Relaxed point defects in AlGaTe3 (Cc)

Each is one defect in a periodic cell, named by the atoms that it adds and removes. Nearby atoms may have rearranged, and its site needn't be the most stable one. Unless it was free, the lattice is the bulk crystal's, which may come from another functional.

One Te vacancy (Al10Ga10Te29, charge +2), relaxed in r2SCAN+rVV10:
49
Lattice="-9.6091 0 6.7686 -8.5169 6.3507 -6.9222 -8.5169 -6.3507 -6.9222" pbc="T T T"
Al -13.941 0.984 -10.181
Te -18.231 -1.055 -7.934
Te -11.014 -1.059 -7.911
Te -21.639 0.952 -7.845
Te -14.631 -3.392 -7.734
Te -14.445 0.948 -7.661
Te -10.994 3.023 -7.704
Al -23.128 -1.128 -7.155
Ga -12.071 -3.211 -7.023
Al -8.643 -1.083 -6.971
Ga -15.706 3.226 -6.955
Al -15.894 -1.199 -6.941
Te -19.365 1.159 -4.68
Te -22.738 -1.166 -4.502
Te -12.111 1.066 -4.548
Te -12.35 -3.078 -4.368
Te -19.418 -3.015 -4.321
Te -15.583 -1.018 -4.295
Te -8.309 -0.939 -4.295
Te -15.761 3.309 -4.302
Te -8.522 3.422 -4.257
Te -11.918 5.376 -4.34
Al -17.043 1.086 -3.588
Ga -20.383 3.246 -3.568
Al -13.487 -5.347 -3.546
Ga -16.886 -3.218 -3.515
Al -9.782 1.205 -3.516
Ga -6.017 3.076 -3.453
Ga -13.196 3.167 -3.542
Ga -10.107 -2.49 -3.237
Te -13.346 -1.073 -1.089
Te -6.106 -1.076 -1.09
Te -16.986 5.294 -1.128
Te -16.769 0.984 -0.933
Te -9.508 0.993 -0.868
Te -13.346 2.986 -0.89
Te -16.991 -3.341 -0.827
Te -9.798 -3.346 -0.785
Te -2.241 0.956 -0.784
Ga -14.411 -3.214 -0.153
Al -3.763 -1.106 -0.055
Al -11.013 -1.049 -0.053
Ga -18.049 3.178 -0.145
Ga -10.811 3.173 -0.061
Te -14.507 1.012 2.289
Te -7.302 1.055 2.343
Te -14.488 -3.047 2.538
Te -10.63 -0.911 2.563
Al -12.168 1.112 3.337

One Te vacancy (Al10Ga10Te29, charge -2), loosely relaxed in r2SCAN+rVV10:
49
Lattice="-9.6091 0 6.7686 -8.5169 6.3507 -6.9222 -8.5169 -6.3507 -6.9222" pbc="T T T"
Te -13.636 -1.286 -11.061
Al -14.732 1.018 -10.398
Te -18.14 -1.215 -8.229
Te -10.917 -1.111 -7.942
Te -21.698 0.853 -7.749
Te -14.398 0.964 -7.746
Te -11.042 3.008 -7.705
Te -14.59 -3.363 -7.585
Al -23.287 -1.199 -6.961
Al -15.871 -1.137 -7.045
Ga -15.672 3.175 -6.963
Ga -12.037 -3.176 -6.914
Ga -8.539 2.933 -6.364
Te -19.39 1.15 -4.611
Te -8.585 -5.127 -4.446
Te -19.403 -2.973 -4.396
Te -15.602 -0.967 -4.407
Te -8.247 -0.819 -4.367
Te -11.63 1.352 -4.405
Te -11.942 5.464 -4.384
Te -12.164 -2.954 -4.255
Te -15.689 3.276 -4.301
Al -9.038 1.826 -3.928
Ga -16.863 -3.179 -3.568
Al -17.058 1.102 -3.569
Al -13.41 -5.213 -3.49
Ga -9.586 -2.951 -3.464
Ga -20.484 3.243 -3.546
Ga -13.105 3.236 -3.508
Ga -6.656 2.784 -3.317
Te -13.335 -1.143 -1.103
Te -6.117 -1.062 -1.06
Te -16.745 0.934 -0.985
Te -16.957 -3.399 -0.915
Te -9.459 0.983 -0.937
Te -13.331 3.036 -0.866
Te -17.135 5.021 -0.946
Te -9.724 -3.274 -0.826
Te -2.262 0.98 -0.845
Al -18.151 -1.127 -0.208
Ga -14.407 -3.254 -0.1
Al -3.744 -1.116 -0.11
Al -10.956 -1.008 -0.137
Ga -10.734 3.103 -0.137
Te -14.55 1.092 2.299
Te -14.53 -3.129 2.541
Te -10.723 -0.903 2.514
Te -7.262 1.012 2.497
Al -12.214 1.175 3.282

One Te vacancy (Al10Ga10Te29, charge +1, atomic moments summing to 0.6 μB), relaxed in r2SCAN+rVV10:
49
Lattice="-9.6091 0 6.7686 -8.5169 6.3507 -6.9222 -8.5169 -6.3507 -6.9222" pbc="T T T"
Al -13.906 0.964 -10.173
Te -10.974 -1.105 -7.957
Te -18.222 -1.044 -7.923
Te -21.604 0.953 -7.879
Te -14.615 -3.383 -7.763
Te -14.421 0.956 -7.659
Te -10.969 3.017 -7.671
Al -23.083 -1.128 -7.172
Ga -12.064 -3.214 -6.998
Al -15.87 -1.194 -6.96
Ga -15.744 3.235 -7.009
Al -8.632 -1.055 -6.922
Te -19.464 1.109 -4.615
Te -22.724 -1.186 -4.517
Te -12.027 1 -4.53
Te -12.415 -3.188 -4.419
Te -19.409 -3.043 -4.333
Te -15.6 -1.006 -4.309
Te -8.352 -1.007 -4.304
Te -15.759 3.254 -4.341
Te -8.507 3.459 -4.282
Te -11.964 5.312 -4.326
Al -13.534 -5.39 -3.583
Al -17.105 1.068 -3.615
Ga -13.214 3.079 -3.551
Ga -16.872 -3.226 -3.533
Al -9.655 1.17 -3.549
Ga -6.021 3.075 -3.476
Ga -20.438 3.222 -3.548
Ga -10.733 -1.689 -2.974
Te -13.236 -1.086 -1.06
Te -6.054 -1.09 -1.115
Te -16.937 5.308 -1.147
Te -16.755 0.989 -0.969
Te -9.745 -3.311 -0.87
Te -9.448 1.006 -0.87
Te -13.318 2.965 -0.886
Te -16.96 -3.306 -0.85
Te -2.217 0.959 -0.757
Ga -14.386 -3.227 -0.17
Ga -18.003 3.192 -0.167
Ga -10.77 3.156 -0.074
Al -10.873 -1.097 -0.012
Al -3.735 -1.111 -0.048
Te -14.497 0.99 2.32
Te -7.381 0.985 2.372
Te -14.524 -3.062 2.525
Te -10.651 -0.949 2.618
Al -12.159 1.1 3.37

One Te vacancy (Al10Ga10Te29, charge -1, atomic moments summing to 0.6 μB), loosely relaxed in r2SCAN+rVV10:
49
Lattice="-9.6091 0 6.7686 -8.5169 6.3507 -6.9222 -8.5169 -6.3507 -6.9222" pbc="T T T"
Al -14.736 1.036 -10.394
Te -18.146 -1.202 -8.238
Te -10.924 -1.101 -7.944
Te -21.694 0.864 -7.764
Te -14.402 0.976 -7.741
Te -11.057 3.004 -7.715
Te -14.61 -3.345 -7.647
Al -23.222 -1.215 -6.973
Al -8.566 -1.158 -6.95
Al -15.881 -1.121 -7.04
Ga -15.689 3.179 -6.958
Ga -12.059 -3.169 -6.936
Ga -8.572 2.883 -6.428
Te -19.394 1.141 -4.594
Te -11.589 1.37 -4.47
Te -8.589 -5.152 -4.448
Te -19.409 -2.965 -4.395
Te -15.609 -0.962 -4.395
Te -11.923 5.473 -4.374
Te -12.181 -2.946 -4.271
Te -23.206 -1.264 -4.3
Te -8.239 -0.862 -4.338
Te -15.681 3.282 -4.284
Al -9.058 1.725 -3.759
Ga -16.866 -3.182 -3.569
Al -17.064 1.111 -3.555
Ga -20.486 3.249 -3.568
Al -13.418 -5.207 -3.507
Ga -9.61 -2.987 -3.467
Ga -13.088 3.244 -3.527
Ga -6.606 2.856 -3.4
Te -13.335 -1.125 -1.095
Te -6.105 -1.071 -1.051
Te -16.956 -3.41 -0.913
Te -16.748 0.916 -0.94
Te -9.431 1.002 -0.925
Te -2.267 0.992 -0.859
Te -13.315 2.999 -0.885
Te -9.736 -3.291 -0.821
Te -17.144 5.021 -0.822
Al -10.947 -1.02 -0.151
Ga -14.41 -3.247 -0.101
Al -3.736 -1.097 -0.094
Ga -10.726 3.131 -0.131
Te -14.572 1.085 2.281
Te -14.533 -3.113 2.544
Te -10.722 -0.891 2.506
Te -7.265 1.018 2.468
Al -12.225 1.181 3.27

One Ga vacancy (Al10Ga9Te30, charge -3), relaxed in r2SCAN+rVV10:
49
Lattice="-9.6091 0 6.7686 -8.5169 6.3507 -6.9222 -8.5169 -6.3507 -6.9222" pbc="T T T"
Te -17.034 1.051 -11.386
Al -14.674 1.086 -10.398
Te -18.23 -1.072 -7.956
Te -10.949 -1.112 -7.905
Te -14.611 -3.285 -7.772
Te -21.597 1.019 -7.84
Te -14.37 0.98 -7.745
Te -10.903 3.084 -7.649
Al -23.207 -1.002 -7.09
Ga -12.059 -3.212 -6.969
Al -15.866 -1.085 -6.995
Ga -15.675 3.158 -6.863
Te -19.382 1.139 -4.602
Te -8.49 3.245 -4.457
Te -22.815 -0.959 -4.41
Te -15.573 -0.949 -4.352
Te -12.154 1.09 -4.428
Te -12.135 -3.057 -4.294
Te -19.379 -3.049 -4.331
Te -8.333 -0.984 -4.306
Te -11.953 5.353 -4.341
Te -15.823 3.335 -4.202
Al -13.406 -5.273 -3.558
Ga -16.816 -3.166 -3.551
Ga -9.569 -3.162 -3.489
Al -9.728 1.19 -3.546
Ga -13.25 3.197 -3.455
Ga -6.088 3.21 -3.531
Al -17.089 1.071 -3.436
Ga -20.509 3.158 -3.444
Te -13.364 -1.038 -1.061
Te -16.951 5.109 -1.054
Te -6.168 -1.051 -0.964
Te -16.959 -3.411 -0.903
Te -16.91 1.015 -0.886
Te -9.522 0.966 -0.874
Te -9.714 -3.31 -0.825
Te -2.274 0.93 -0.786
Te -13.35 3.097 -0.805
Al -18.152 -1.112 -0.223
Ga -14.416 -3.181 -0.112
Al -3.767 -1.202 -0.099
Al -11.003 -1.096 -0.081
Ga -10.799 3.154 -0.083
Te -14.474 1.106 2.33
Te -7.214 1.116 2.312
Te -14.524 -3.04 2.549
Te -10.691 -0.995 2.558
Al -12.138 1.085 3.335

One Ga vacancy (Al10Ga9Te30, charge -2, atomic moments summing to 0.6 μB), loosely relaxed in r2SCAN+rVV10:
49
Lattice="-9.6091 0 6.7686 -8.5169 6.3507 -6.9222 -8.5169 -6.3507 -6.9222" pbc="T T T"
Te -17.041 1.036 -11.366
Al -14.677 1.091 -10.392
Te -18.22 -1.076 -7.988
Te -10.953 -1.083 -7.908
Te -14.598 -3.293 -7.752
Te -21.637 1.008 -7.828
Te -14.371 0.994 -7.738
Te -10.887 3.093 -7.657
Al -23.156 -1.052 -7.066
Ga -12.048 -3.193 -6.955
Al -15.866 -1.082 -7.001
Al -8.568 -1.011 -6.955
Ga -15.696 3.167 -6.929
Te -19.392 1.121 -4.584
Te -12.144 1.065 -4.45
Te -8.484 3.209 -4.457
Te -22.831 -0.977 -4.401
Te -15.576 -0.969 -4.358
Te -12.141 -3.052 -4.283
Te -19.392 -3.033 -4.319
Te -8.334 -0.984 -4.284
Te -15.789 3.283 -4.271
Te -11.936 5.354 -4.344
Al -13.405 -5.28 -3.559
Ga -16.835 -3.168 -3.545
Ga -9.58 -3.169 -3.486
Al -17.079 1.069 -3.469
Al -9.742 1.178 -3.525
Ga -20.514 3.159 -3.452
Ga -13.223 3.182 -3.493
Ga -6.088 3.18 -3.507
Te -13.358 -1.055 -1.086
Te -16.964 5.103 -1.071
Te -6.168 -1.033 -0.963
Te -16.981 -3.341 -0.883
Te -9.532 0.992 -0.861
Te -16.793 1.072 -0.904
Te -9.741 -3.318 -0.822
Te -2.275 0.937 -0.787
Te -13.351 3.051 -0.834
Ga -14.431 -3.169 -0.095
Al -3.765 -1.199 -0.097
Al -11.003 -1.081 -0.088
Ga -10.798 3.184 -0.064
Te -14.471 1.096 2.328
Te -7.243 1.082 2.366
Te -10.706 -0.998 2.546
Te -14.526 -3.034 2.558
Al -12.141 1.087 3.333

One Al vacancy (Al9Ga10Te30, charge -3), relaxed in r2SCAN+rVV10:
49
Lattice="-9.6091 0 6.7686 -8.5169 6.3507 -6.9222 -8.5169 -6.3507 -6.9222" pbc="T T T"
Te -17.027 1.105 -11.31
Al -14.652 1.085 -10.389
Te -18.237 -1.084 -7.955
Te -10.943 -1.149 -7.918
Te -21.63 0.934 -7.835
Te -14.711 -3.382 -7.708
Te -14.343 0.94 -7.734
Te -10.954 3.023 -7.698
Ga -12.115 -3.091 -6.986
Al -23.153 -1.097 -7.047
Al -15.877 -1.115 -6.968
Ga -15.689 3.127 -6.989
Te -19.345 1.141 -4.626
Te -12.11 1.079 -4.531
Te -22.778 -0.987 -4.399
Te -8.377 -0.952 -4.437
Te -12.141 -3.087 -4.281
Te -19.384 -2.994 -4.261
Te -15.587 -0.964 -4.339
Te -15.762 3.316 -4.324
Te -8.517 3.292 -4.29
Te -11.954 5.341 -4.328
Al -13.409 -5.273 -3.552
Ga -20.483 3.187 -3.578
Ga -9.545 -3.03 -3.511
Al -9.734 1.019 -3.542
Al -17.033 1.126 -3.48
Ga -13.224 3.143 -3.503
Ga -16.813 -3.183 -3.403
Ga -5.991 3.192 -3.431
Te -6.084 -1.123 -1.075
Te -17.002 5.38 -1.051
Te -13.367 -1.105 -1.021
Te -16.862 0.921 -0.928
Te -9.557 0.979 -0.871
Te -9.74 -3.31 -0.843
Te -17.028 -3.114 -0.844
Te -2.312 0.974 -0.76
Te -13.37 3.011 -0.837
Ga -14.538 -3.263 -0.19
Ga -17.93 3.128 -0.218
Al -11.003 -1.1 -0.092
Al -3.741 -1.136 -0.062
Ga -10.811 3.167 0
Te -14.486 1.092 2.336
Te -7.241 1.108 2.362
Te -14.5 -3.068 2.507
Te -10.685 -0.946 2.556
Al -12.151 1.134 3.37

One Al vacancy (Al9Ga10Te30, charge -2, atomic moments summing to 0.6 μB), relaxed in r2SCAN+rVV10:
49
Lattice="-9.6091 0 6.7686 -8.5169 6.3507 -6.9222 -8.5169 -6.3507 -6.9222" pbc="T T T"
Te -17.072 1.089 -11.328
Al -14.7 1.106 -10.394
Te -18.206 -1.097 -7.977
Te -21.565 0.897 -7.845
Te -14.586 -3.296 -7.712
Te -14.358 0.969 -7.746
Te -10.958 3.045 -7.712
Te -10.596 -1.147 -7.554
Al -23.101 -1.101 -7.02
Al -15.861 -1.09 -6.957
Ga -15.671 3.163 -6.958
Ga -12.034 -3.113 -6.889
Te -8.629 -0.971 -4.711
Te -19.382 1.137 -4.651
Te -12.185 1.105 -4.503
Te -22.81 -0.973 -4.358
Te -11.978 5.341 -4.36
Te -19.382 -3.029 -4.265
Te -15.605 -0.96 -4.327
Te -15.804 3.338 -4.305
Te -8.535 3.293 -4.289
Te -12.198 -3.102 -4.222
Ga -20.507 3.188 -3.595
Al -13.455 -5.315 -3.548
Ga -9.594 -3.073 -3.508
Al -17.072 1.123 -3.51
Al -9.804 1.055 -3.549
Ga -13.268 3.18 -3.487
Ga -6.005 3.184 -3.453
Ga -16.803 -3.208 -3.418
Te -6.114 -1.103 -1.111
Te -13.337 -1.103 -1.024
Te -16.851 0.937 -0.952
Te -16.951 5.379 -1.022
Te -16.928 -3.225 -0.853
Te -9.523 0.994 -0.885
Te -9.702 -3.285 -0.849
Te -2.297 0.968 -0.785
Te -13.37 2.996 -0.817
Ga -14.448 -3.294 -0.197
Ga -17.935 3.139 -0.218
Al -10.979 -1.083 -0.083
Al -3.766 -1.119 -0.097
Ga -10.809 3.181 -0.017
Te -14.531 1.076 2.318
Te -7.259 1.094 2.321
Te -14.526 -3.063 2.49
Te -10.69 -0.946 2.569
Al -12.184 1.116 3.344

One interstitial Te atom (Al10Ga10Te31, charge -2), relaxed in r2SCAN+rVV10:
51
Lattice="-9.6091 0 6.7686 -8.5169 6.3507 -6.9222 -8.5169 -6.3507 -6.9222" pbc="T T T"
Al -15.248 0.249 -10.131
Ga -15.19 -2.202 -9.923
Te -10.929 -1.072 -8.092
Te -21.643 0.956 -7.967
Te -18.156 -1.06 -7.894
Te -10.94 3.067 -7.806
Te -14.459 0.976 -7.71
Te -14.678 -3.379 -7.564
Ga -12.055 -3.155 -7.072
Al -8.615 -1.12 -6.986
Ga -15.693 3.175 -6.884
Al -15.824 -1.11 -6.823
Ga -8.444 3.165 -6.819
Al -23.045 -1.197 -6.741
Te -12.223 1.002 -4.685
Te -8.662 -5.213 -4.616
Te -22.566 0.246 -4.583
Te -19.18 1.123 -4.57
Te -11.937 5.433 -4.469
Te -19.401 -3.106 -4.412
Te -12.19 -3.02 -4.41
Te -8.4 -1.07 -4.324
Te -15.577 -1.021 -4.201
Te -8.878 3.203 -4.223
Te -15.704 3.348 -4.226
Ga -13.103 3.189 -3.67
Ga -20.369 3.254 -3.703
Al -13.435 -5.234 -3.638
Al -9.926 0.937 -3.574
Ga -16.894 -3.235 -3.539
Ga -9.701 -3.218 -3.459
Al -16.919 1.138 -3.438
Te -13.152 -1.065 -1.288
Te -6.084 -1.159 -1.115
Te -9.426 0.927 -0.961
Te -2.244 1.013 -0.969
Te -13.202 3.071 -1.045
Te -16.874 -3.307 -0.88
Te -16.87 5.255 -0.917
Te -9.714 -3.358 -0.8
Te -16.689 0.989 -0.795
Ga -14.238 -3.132 -0.19
Al -3.699 -1.068 -0.175
Al -10.905 -1.098 -0.1
Ga -10.711 3.115 -0.146
Te -14.389 3.264 2.236
Te -14.481 0.262 2.302
Te -7.311 1.006 2.413
Te -14.368 -2.907 2.454
Te -10.461 -0.978 2.515
Al -12.192 0.961 3.142

One interstitial Te atom (Al10Ga10Te31, charge -1, atomic moments summing to 0.6 μB), relaxed in r2SCAN+rVV10:
51
Lattice="-9.6091 0 6.7686 -8.5169 6.3507 -6.9222 -8.5169 -6.3507 -6.9222" pbc="T T T"
Al -15.26 0.225 -10.119
Ga -15.17 -2.267 -9.94
Te -10.946 -1.067 -8.089
Te -21.632 0.976 -7.967
Te -18.148 -1.055 -7.914
Te -10.95 3.061 -7.804
Te -14.454 0.976 -7.717
Te -14.688 -3.37 -7.552
Ga -12.062 -3.143 -7.053
Al -8.626 -1.122 -7
Ga -15.697 3.184 -6.918
Al -23.047 -1.175 -6.785
Al -15.831 -1.097 -6.809
Ga -8.451 3.171 -6.824
Te -12.211 1 -4.689
Te -8.639 -5.222 -4.627
Te -22.571 0.194 -4.559
Te -19.172 1.147 -4.605
Te -11.924 5.433 -4.46
Te -19.397 -3.084 -4.42
Te -12.186 -3.023 -4.384
Te -8.405 -1.08 -4.341
Te -15.695 3.36 -4.257
Te -15.564 -1.011 -4.195
Te -8.881 3.211 -4.221
Ga -13.101 3.188 -3.694
Ga -20.35 3.261 -3.69
Al -13.431 -5.242 -3.642
Al -9.917 0.932 -3.573
Ga -16.89 -3.226 -3.549
Ga -9.693 -3.227 -3.463
Al -16.918 1.145 -3.451
Te -13.202 -0.995 -1.18
Te -6.075 -1.113 -1.111
Te -13.195 3.099 -1.066
Te -9.43 0.927 -0.96
Te -2.244 1.023 -0.951
Te -16.894 -3.318 -0.891
Te -16.882 5.265 -0.931
Te -9.725 -3.362 -0.808
Te -16.709 0.994 -0.805
Ga -14.27 -3.13 -0.214
Al -3.685 -1.066 -0.164
Ga -10.709 3.122 -0.154
Al -10.898 -1.097 -0.091
Te -14.401 3.197 2.186
Te -14.356 -3.008 2.444
Te -7.303 1.015 2.397
Te -10.453 -0.969 2.525
Te -14.503 0.223 2.451
Al -12.157 0.98 3.166

One interstitial Ga atom (Al10Ga11Te30, charge +3), relaxed in r2SCAN+rVV10:
51
Lattice="-9.6091 0 6.7686 -8.5169 6.3507 -6.9222 -8.5169 -6.3507 -6.9222" pbc="T T T"
Te -17.046 1.086 -11.441
Al -14.747 1.193 -10.344
Te -18.242 -0.975 -7.979
Te -21.622 1.009 -7.833
Te -14.658 -3.35 -7.693
Te -14.401 1.01 -7.738
Te -11.037 -1.004 -7.645
Te -10.982 3.006 -7.644
Al -23.089 -1.083 -7.208
Al -15.88 -1.078 -7.01
Ga -15.696 3.22 -6.969
Ga -12.134 -3.321 -6.9
Al -8.497 -1.094 -6.887
Te -19.362 1.094 -4.659
Te -22.994 -1.006 -4.466
Te -12.174 1.073 -4.487
Te -19.31 -3.19 -4.399
Te -15.495 -0.965 -4.367
Te -12.167 -3.005 -4.271
Te -8.332 -0.978 -4.251
Te -15.827 3.358 -4.314
Te -11.92 5.374 -4.311
Te -8.545 3.326 -4.222
Al -13.413 -5.257 -3.564
Al -16.939 1.081 -3.56
Ga -13.253 3.206 -3.56
Ga -9.622 -3.185 -3.491
Ga -16.699 -3.139 -3.481
Ga -20.494 -0.98 -3.49
Al -9.82 1.102 -3.5
Ga -20.548 3.223 -3.502
Ga -6.043 3.023 -3.405
Te -13.355 -1.071 -1.114
Te -16.987 5.315 -1.084
Te -6.083 -1.042 -1.036
Te -16.985 -3.357 -0.864
Te -16.73 1.004 -0.93
Te -13.374 3.005 -0.9
Te -9.722 -3.287 -0.82
Te -9.511 1.016 -0.846
Te -2.213 0.965 -0.807
Ga -10.822 3.232 -0.245
Ga -14.407 -3.17 -0.091
Al -11.006 -1.071 -0.109
Ga -18.033 3.186 -0.11
Al -3.746 -1.098 -0.02
Te -14.512 1.05 2.222
Te -7.257 1.079 2.375
Te -14.528 -3.008 2.565
Te -10.667 -1.018 2.551
Al -12.24 0.977 3.352

One interstitial Ga atom (Al10Ga11Te30, charge +1), loosely relaxed in r2SCAN+rVV10:
51
Lattice="-9.6091 0 6.7686 -8.5169 6.3507 -6.9222 -8.5169 -6.3507 -6.9222" pbc="T T T"
Te -17.004 1.057 -11.428
Al -14.676 1.097 -10.388
Te -10.977 -1.091 -7.959
Te -18.132 -0.976 -8.023
Te -21.66 1.006 -7.83
Te -14.303 0.995 -7.751
Te -14.625 -3.298 -7.693
Te -10.991 3.015 -7.671
Al -23.205 -0.987 -7.04
Al -15.813 -1.04 -6.973
Ga -15.653 3.132 -6.961
Ga -12.057 -3.184 -6.937
Al -8.636 -1.078 -6.938
Te -19.396 1.028 -4.571
Te -12.175 1.029 -4.486
Te -22.799 -0.978 -4.42
Te -12.148 -3.073 -4.275
Te -19.419 -3.01 -4.345
Te -15.569 -0.981 -4.322
Te -8.355 -1.006 -4.293
Te -15.821 3.311 -4.313
Te -8.571 3.333 -4.253
Te -11.954 5.365 -4.323
Te -5.053 0.951 -4.057
Al -13.458 -5.273 -3.565
Al -17.05 1.079 -3.555
Ga -20.47 3.12 -3.558
Ga -13.266 3.171 -3.629
Ga -16.861 -3.169 -3.539
Ga -9.599 -3.219 -3.492
Al -9.803 1.086 -3.529
Ga -6.044 3.272 -3.42
Te -13.264 -1.16 -1.2
Te -17.004 5.285 -1.153
Te -6.096 -1.087 -0.995
Te -16.987 -3.31 -0.88
Te -16.728 0.989 -0.906
Te -9.465 1.008 -0.891
Te -13.253 3.256 -0.941
Te -9.688 -3.366 -0.833
Te -2.219 0.986 -0.763
Ga -14.45 -3.197 -0.09
Al -10.878 -1.12 -0.105
Ga -18.047 3.172 -0.134
Ga -10.66 3.275 -0.086
Al -3.721 -1.088 -0.046
Ga -12.763 0.948 0.602
Te -7.292 1.074 2.362
Te -14.497 -3.034 2.555
Te -10.684 -1.033 2.563
Al -12.111 1.089 3.352

One interstitial Ga atom (Al10Ga11Te30, charge +2, atomic moments summing to 0.6 μB), relaxed in r2SCAN+rVV10:
51
Lattice="-9.6091 0 6.7686 -8.5169 6.3507 -6.9222 -8.5169 -6.3507 -6.9222" pbc="T T T"
Te -17.072 1.094 -11.437
Al -14.761 1.172 -10.371
Te -18.25 -1.01 -7.972
Te -21.632 0.984 -7.807
Te -14.416 1 -7.757
Te -14.664 -3.357 -7.69
Te -10.983 3.009 -7.686
Te -11.074 -0.978 -7.462
Al -23.111 -1.098 -7.155
Al -15.885 -1.088 -7.008
Ga -15.69 3.214 -6.966
Ga -12.133 -3.312 -6.874
Al -8.525 -1.105 -6.865
Te -19.313 1.229 -4.743
Te -23.02 -0.998 -4.454
Te -12.175 1.084 -4.507
Te -19.298 -3.259 -4.424
Te -15.531 -0.965 -4.365
Te -15.796 3.366 -4.314
Te -11.898 5.364 -4.312
Te -12.195 -3.022 -4.246
Te -8.282 -0.976 -4.241
Te -8.553 3.323 -4.235
Al -16.962 1.116 -3.583
Ga -20.515 3.253 -3.551
Al -13.391 -5.282 -3.537
Ga -16.728 -3.171 -3.512
Ga -9.626 -3.156 -3.5
Al -9.813 1.086 -3.532
Ga -13.235 3.204 -3.531
Ga -20.411 -0.905 -3.423
Ga -6.044 3.056 -3.41
Te -13.362 -1.073 -1.101
Te -16.978 5.294 -1.128
Te -6.075 -1.049 -1.043
Te -16.994 -3.357 -0.883
Te -16.756 0.988 -0.946
Te -9.504 0.992 -0.884
Te -13.373 3.003 -0.869
Te -9.72 -3.284 -0.835
Te -2.226 0.965 -0.809
Ga -10.813 3.189 -0.219
Ga -14.422 -3.181 -0.099
Al -11.005 -1.073 -0.115
Ga -18.038 3.184 -0.126
Al -3.739 -1.105 -0.023
Te -14.527 1.056 2.243
Te -7.224 1.06 2.378
Te -10.667 -0.978 2.538
Te -14.527 -3.02 2.556
Al -12.233 0.996 3.337

One interstitial Al atom (Al11Ga10Te30, charge +3), relaxed in r2SCAN+rVV10:
51
Lattice="-9.6091 0 6.7686 -8.5169 6.3507 -6.9222 -8.5169 -6.3507 -6.9222" pbc="T T T"
Te -17.046 1.086 -11.443
Al -14.751 1.198 -10.34
Te -18.242 -0.975 -7.977
Te -21.618 1.007 -7.829
Te -14.665 -3.355 -7.687
Te -11.032 -1.019 -7.665
Te -14.399 1.01 -7.736
Te -10.983 3.005 -7.638
Al -23.091 -1.082 -7.205
Al -15.88 -1.077 -7.009
Ga -15.697 3.219 -6.969
Ga -12.139 -3.328 -6.899
Al -8.496 -1.092 -6.889
Te -19.363 1.102 -4.638
Te -22.996 -1.005 -4.46
Te -12.174 1.082 -4.495
Te -19.311 -3.194 -4.4
Te -15.491 -0.964 -4.367
Te -12.166 -3.003 -4.273
Te -8.329 -0.975 -4.255
Te -15.826 3.359 -4.314
Te -11.92 5.377 -4.307
Te -8.544 3.33 -4.221
Al -13.41 -5.254 -3.56
Al -16.933 1.082 -3.557
Ga -13.253 3.209 -3.556
Ga -9.619 -3.18 -3.495
Ga -16.693 -3.138 -3.479
Al -20.497 -0.99 -3.508
Al -9.82 1.104 -3.504
Ga -20.558 3.234 -3.494
Ga -6.047 3.017 -3.398
Te -13.357 -1.071 -1.114
Te -16.985 5.315 -1.095
Te -6.083 -1.043 -1.036
Te -16.984 -3.357 -0.864
Te -16.727 1.005 -0.926
Te -9.511 1.013 -0.851
Te -13.374 3.008 -0.897
Te -9.721 -3.285 -0.828
Te -2.215 0.959 -0.804
Ga -10.82 3.229 -0.251
Ga -14.406 -3.173 -0.093
Al -11.006 -1.073 -0.114
Ga -18.031 3.19 -0.11
Al -3.749 -1.102 -0.015
Te -14.512 1.05 2.223
Te -7.254 1.079 2.378
Te -10.668 -1.019 2.548
Te -14.534 -3.005 2.563
Al -12.241 0.971 3.355

One interstitial Al atom (Al11Ga10Te30, charge +2, atomic moments summing to 0.5 μB), loosely relaxed in r2SCAN+rVV10:
51
Lattice="-9.6091 0 6.7686 -8.5169 6.3507 -6.9222 -8.5169 -6.3507 -6.9222" pbc="T T T"
Te -17.074 1.06 -11.412
Al -14.748 1.201 -10.362
Te -18.241 -0.989 -8.012
Te -21.619 1.016 -7.822
Te -14.654 -3.341 -7.687
Te -11.032 -0.967 -7.653
Te -14.412 1.004 -7.748
Te -10.984 3.013 -7.653
Al -23.085 -1.074 -7.185
Al -15.891 -1.08 -7.017
Ga -15.7 3.213 -6.963
Ga -12.106 -3.302 -6.89
Al -8.501 -1.073 -6.896
Te -19.358 1.024 -4.626
Te -12.203 1.048 -4.453
Te -19.314 -3.248 -4.404
Te -22.971 -1.001 -4.444
Te -15.505 -0.986 -4.375
Te -8.331 -0.975 -4.26
Te -15.844 3.334 -4.309
Te -11.932 5.361 -4.315
Te -12.158 -3.001 -4.245
Te -8.546 3.326 -4.24
Al -13.393 -5.254 -3.557
Al -16.958 1.05 -3.559
Ga -13.266 3.196 -3.55
Ga -20.504 3.271 -3.565
Ga -16.708 -3.169 -3.495
Ga -9.616 -3.184 -3.485
Al -20.444 -1.023 -3.492
Al -9.827 1.104 -3.516
Ga -6.053 3.03 -3.395
Te -13.353 -1.071 -1.104
Te -16.974 5.318 -1.094
Te -6.085 -1.044 -1.016
Te -16.99 -3.337 -0.87
Te -16.721 1.018 -0.926
Te -9.503 1.026 -0.871
Te -13.374 3.017 -0.881
Te -9.727 -3.271 -0.816
Te -2.23 0.946 -0.82
Ga -10.816 3.23 -0.24
Ga -14.419 -3.165 -0.07
Al -11.001 -1.042 -0.098
Ga -18.051 3.198 -0.128
Al -3.732 -1.121 -0.031
Te -14.535 1.044 2.247
Te -7.233 1.057 2.372
Te -10.624 -0.893 2.528
Te -14.575 -2.985 2.567
Al -12.245 0.971 3.34
